Relaxed structures: Fm-3m NaCl(100) on Fm-3m LiI(100)

9 cells of NaCl(100) on 8 of LiI(100), with [01-1] along [001]; the film is strained by +1.4% and +1.4% in the plane and −0.3% along its normal. The learned potential PET-MAD placed the film on the substrate, for up to three pairs of terminations. DFT then relaxed up to 6 Å on each side of the interface, with the rest of the substrate held and the rest of the film rigid, and the same atoms of each slab alone.

The interface (63 Cl, 56 I, 56 Li and 63 Na atoms), relaxed in r2SCAN+rVV10:
238
Lattice="8.443 8.443 0 -8.443 8.443 0 0 0 51.2" pbc="T T F"
I -2.106 2.107 6.595
I -6.327 6.328 6.595
I -2.106 6.328 6.595
I 2.116 6.328 6.595
I -6.327 10.55 6.595
I -2.106 10.55 6.595
I 2.116 10.55 6.595
I -2.106 14.771 6.595
Li -4.216 4.223 6.861
Li 0.005 4.223 6.861
Li -8.438 8.444 6.861
Li -4.216 8.444 6.861
Li 0.005 8.444 6.861
Li 4.227 8.444 6.861
Li -4.216 12.666 6.861
Li 0.005 12.666 6.861
Li -2.097 2.118 9.523
Li -6.319 6.339 9.523
Li -2.097 6.339 9.523
Li 2.124 6.339 9.523
Li -6.319 10.561 9.523
Li -2.097 10.561 9.523
Li 2.124 10.561 9.523
Li -2.097 14.782 9.523
I -4.218 4.219 9.655
I 0.003 4.219 9.655
I -8.44 8.441 9.655
I -4.218 8.441 9.655
I 0.003 8.441 9.655
I 4.225 8.441 9.655
I -4.218 12.662 9.655
I 0.003 12.662 9.655
Li 0 0 12.573
I -2.111 2.111 12.573
I 2.111 2.111 12.573
Li -4.222 4.221 12.573
Li 0 4.221 12.573
Li 4.221 4.221 12.573
I -6.332 6.332 12.573
I -2.111 6.332 12.573
I 2.111 6.332 12.573
I 6.332 6.332 12.573
Li -4.221 8.443 12.573
Li 0 8.443 12.573
Li 4.221 8.443 12.573
I -2.111 10.554 12.573
I 2.111 10.554 12.573
Li 0 12.665 12.573
I 0 0 15.558
Li -2.111 2.111 15.558
Li 2.111 2.111 15.558
I -4.222 4.221 15.558
I 0 4.221 15.558
I 4.221 4.221 15.558
Li -6.332 6.332 15.558
Li -2.111 6.332 15.558
Li 2.111 6.332 15.558
Li 6.332 6.332 15.558
I -4.221 8.443 15.558
I 0 8.443 15.558
I 4.221 8.443 15.558
Li -2.111 10.554 15.558
Li 2.111 10.554 15.558
I 0 12.665 15.558
Li 0 0 18.543
I -2.111 2.111 18.543
I 2.111 2.111 18.543
Li -4.222 4.221 18.543
Li 0 4.221 18.543
Li 4.221 4.221 18.543
I -6.332 6.332 18.543
I -2.111 6.332 18.543
I 2.111 6.332 18.543
I 6.332 6.332 18.543
Li -4.221 8.443 18.543
Li 0 8.443 18.543
Li 4.221 8.443 18.543
I -2.111 10.554 18.543
I 2.111 10.554 18.543
Li 0 12.665 18.543
Li 2.065 2.115 21.512
I -4.232 4.25 21.497
I 0.006 4.22 21.485
Li -2.145 6.265 21.55
Li 2.133 6.395 21.548
I -8.434 8.45 21.483
I 4.211 8.427 21.49
I -4.224 8.468 21.487
I -0.024 8.451 21.488
Li -2.087 10.556 21.492
I -4.224 12.642 21.484
I -0.025 12.66 21.488
Li 2.122 14.716 21.544
Li 6.294 6.407 21.558
Li 2.227 10.559 21.607
Li 6.199 10.558 21.613
Li 4.195 4.204 24.217
Li -4.235 8.484 24.214
Li -0.049 0.063 24.258
Li -0.039 4.184 24.26
Li 0.007 8.52 24.25
Li -0.012 12.623 24.253
I -2.098 6.346 24.543
I 2.076 6.322 24.52
I 6.33 6.336 24.53
I 2.135 10.56 24.53
I 6.293 10.556 24.517
I 2.06 14.802 24.526
I 2.083 2.119 24.612
I -2.114 10.561 24.634
Li -4.263 4.491 25.114
Li 4.179 8.267 25.086
Cl -4.321 4.909 27.599
Cl 4.121 7.904 27.586
Na 1.309 2.196 27.964
Na -1.485 5.023 27.953
Cl 1.286 4.998 27.996
Na 4.105 4.994 27.994
Cl -7.154 7.837 27.985
Cl -1.525 7.841 28.007
Na 1.261 7.819 27.964
Na 6.957 7.817 27.958
Na -4.339 7.854 28.002
Cl -4.334 10.646 28.007
Na -1.54 10.64 27.971
Na 4.103 10.627 27.989
Cl -1.52 13.438 28.017
Na 1.263 13.462 27.959
Cl -1.498 2.2 28.102
Cl 1.262 10.642 28.089
Na -4.337 4.993 30.725
Cl -1.56 5.024 30.738
Na 1.274 4.997 30.73
Cl 4.1 5.054 30.734
Na -7.168 7.838 30.727
Cl -4.343 7.783 30.733
Na -1.514 7.837 30.734
Cl 1.325 7.814 30.735
Na 4.106 7.839 30.726
Cl 6.884 7.814 30.737
Na -4.339 10.642 30.734
Cl 4.1 10.636 30.735
Na -1.514 13.441 30.737
Cl 1.327 13.467 30.735
Na -1.505 2.198 30.77
Cl 1.305 2.195 30.772
Cl -1.542 10.638 30.777
Na 1.265 10.641 30.765
Cl -1.526 2.197 33.516
Na 1.288 2.197 33.516
Cl -4.341 5.011 33.516
Na -1.526 5.011 33.516
Cl 1.288 5.011 33.516
Na 4.102 5.011 33.516
Cl -7.155 7.825 33.516
Na -4.341 7.825 33.516
Cl -1.526 7.825 33.516
Na 1.288 7.825 33.516
Cl 4.102 7.825 33.516
Na 6.917 7.825 33.516
Cl -4.341 10.64 33.516
Na -1.527 10.64 33.516
Cl 1.288 10.64 33.516
Na 4.102 10.64 33.516
Cl -1.526 13.454 33.516
Na 1.288 13.454 33.516
Na -1.526 2.197 36.283
Cl 1.288 2.197 36.283
Na -4.341 5.011 36.283
Cl -1.526 5.011 36.283
Na 1.288 5.011 36.283
Cl 4.102 5.011 36.283
Na -7.155 7.825 36.283
Cl -4.341 7.825 36.283
Na -1.526 7.825 36.283
Cl 1.288 7.825 36.283
Na 4.102 7.825 36.283
Cl 6.917 7.825 36.283
Na -4.341 10.64 36.283
Cl -1.527 10.64 36.283
Na 1.288 10.64 36.283
Cl 4.102 10.64 36.283
Na -1.526 13.454 36.283
Cl 1.288 13.454 36.283
Cl -1.526 2.197 39.049
Na 1.288 2.197 39.049
Cl -4.341 5.011 39.049
Na -1.526 5.011 39.049
Cl 1.288 5.011 39.049
Na 4.102 5.011 39.049
Cl -7.155 7.825 39.049
Na -4.341 7.825 39.049
Cl -1.526 7.825 39.049
Na 1.288 7.825 39.049
Cl 4.102 7.825 39.049
Na 6.917 7.825 39.049
Cl -4.341 10.64 39.049
Na -1.527 10.64 39.049
Cl 1.288 10.64 39.049
Na 4.102 10.64 39.049
Cl -1.526 13.454 39.049
Na 1.288 13.454 39.049
Na -1.513 2.204 41.835
Cl 1.29 2.197 41.804
Na -4.327 5.018 41.835
Cl -1.524 5.011 41.804
Na 1.301 5.018 41.835
Cl 4.105 5.011 41.804
Na -7.142 7.832 41.835
Cl -4.338 7.825 41.804
Na -1.513 7.832 41.835
Cl 1.29 7.825 41.804
Na 4.115 7.832 41.835
Cl 6.919 7.825 41.804
Na -4.327 10.647 41.835
Cl -1.524 10.64 41.804
Na 1.301 10.647 41.835
Cl 4.105 10.64 41.804
Na -1.513 13.461 41.835
Cl 1.29 13.454 41.804
Na 1.293 2.199 44.53
Na -1.521 5.013 44.53
Na 4.108 5.013 44.53
Na -4.335 7.827 44.53
Na 1.293 7.828 44.53
Na 6.922 7.827 44.53
Na -1.521 10.642 44.53
Na 4.108 10.642 44.53
Na 1.293 13.456 44.53
Cl -1.522 2.197 44.633
Cl -4.336 5.011 44.633
Cl 1.292 5.011 44.633
Cl -7.151 7.825 44.633
Cl -1.522 7.825 44.633
Cl 4.107 7.825 44.633
Cl -4.336 10.64 44.633
Cl 1.292 10.64 44.633
Cl -1.522 13.454 44.633

The strained slab of Fm-3m NaCl(100) alone (63 Cl and 63 Na atoms), relaxed in r2SCAN+rVV10:
126
Lattice="8.443 8.443 0 -8.443 8.443 0 0 0 30.24" pbc="T T F"
Cl -1.522 2.197 6.774
Cl -4.342 5.008 6.775
Cl 1.284 5.013 6.771
Cl -7.157 7.826 6.771
Cl -1.528 7.827 6.771
Cl 4.101 7.829 6.773
Cl -4.342 10.641 6.772
Cl 1.281 10.64 6.774
Cl -1.526 13.455 6.772
Na 1.287 2.202 6.877
Na -1.525 5.01 6.875
Na 4.1 5.017 6.876
Na -4.344 7.827 6.877
Na 1.282 7.83 6.876
Na 6.919 7.829 6.876
Na -1.526 10.638 6.877
Na 4.104 10.642 6.874
Na 1.287 13.452 6.875
Na -1.526 2.196 9.562
Cl 1.286 2.197 9.599
Na -4.342 5.012 9.575
Cl -1.53 5.012 9.598
Na 1.283 5.01 9.565
Cl 4.098 5.012 9.597
Na -7.161 7.826 9.559
Cl -4.345 7.826 9.597
Na -1.531 7.828 9.562
Cl 1.282 7.825 9.599
Na 4.099 7.828 9.57
Cl 6.913 7.825 9.598
Na -4.34 10.642 9.566
Cl -1.533 10.639 9.599
Na 1.283 10.641 9.563
Cl 4.098 10.64 9.598
Na -1.529 13.454 9.559
Cl 1.283 13.454 9.598
Cl -1.534 2.197 12.352
Na 1.281 2.197 12.352
Cl -4.348 5.012 12.352
Na -1.534 5.012 12.352
Cl 1.281 5.012 12.352
Na 4.095 5.012 12.352
Cl -7.162 7.826 12.352
Na -4.348 7.826 12.352
Cl -1.534 7.826 12.352
Na 1.281 7.826 12.352
Cl 4.095 7.826 12.352
Na 6.909 7.826 12.352
Cl -4.348 10.64 12.352
Na -1.534 10.64 12.352
Cl 1.281 10.64 12.352
Na 4.095 10.64 12.352
Cl -1.534 13.455 12.352
Na 1.281 13.455 12.352
Na -1.534 2.197 15.119
Cl 1.281 2.197 15.119
Na -4.348 5.012 15.119
Cl -1.534 5.012 15.119
Na 1.281 5.012 15.119
Cl 4.095 5.012 15.119
Na -7.162 7.826 15.119
Cl -4.348 7.826 15.119
Na -1.534 7.826 15.119
Cl 1.281 7.826 15.119
Na 4.095 7.826 15.119
Cl 6.909 7.826 15.119
Na -4.348 10.64 15.119
Cl -1.534 10.64 15.119
Na 1.281 10.64 15.119
Cl 4.095 10.64 15.119
Na -1.534 13.455 15.119
Cl 1.281 13.455 15.119
Cl -1.534 2.197 17.885
Na 1.281 2.197 17.885
Cl -4.348 5.012 17.885
Na -1.534 5.012 17.885
Cl 1.281 5.012 17.885
Na 4.095 5.012 17.885
Cl -7.162 7.826 17.885
Na -4.348 7.826 17.885
Cl -1.534 7.826 17.885
Na 1.281 7.826 17.885
Cl 4.095 7.826 17.885
Na 6.909 7.826 17.885
Cl -4.348 10.64 17.885
Na -1.534 10.64 17.885
Cl 1.281 10.64 17.885
Na 4.095 10.64 17.885
Cl -1.534 13.455 17.885
Na 1.281 13.455 17.885
Cl 1.283 2.198 20.64
Cl -1.531 5.012 20.64
Cl 4.098 5.012 20.64
Cl -4.346 7.826 20.64
Cl 1.283 7.826 20.64
Cl 6.912 7.826 20.64
Cl -1.531 10.641 20.64
Cl 4.098 10.641 20.64
Cl 1.283 13.455 20.64
Na -1.52 2.205 20.671
Na -4.335 5.019 20.671
Na 1.294 5.019 20.671
Na -7.149 7.833 20.671
Na -1.52 7.833 20.671
Na 4.108 7.833 20.671
Na -4.335 10.648 20.671
Na 1.294 10.648 20.671
Na -1.52 13.462 20.671
Na 1.286 2.2 23.366
Na -1.528 5.014 23.366
Na 4.1 5.014 23.366
Na -4.343 7.828 23.366
Na 1.286 7.828 23.366
Na 6.915 7.828 23.366
Na -1.528 10.643 23.366
Na 4.1 10.643 23.366
Na 1.286 13.457 23.366
Cl -1.529 2.197 23.469
Cl -4.344 5.012 23.469
Cl 1.285 5.012 23.469
Cl -7.158 7.826 23.469
Cl -1.529 7.826 23.469
Cl 4.099 7.826 23.469
Cl -4.343 10.64 23.469
Cl 1.285 10.64 23.469
Cl -1.529 13.455 23.469
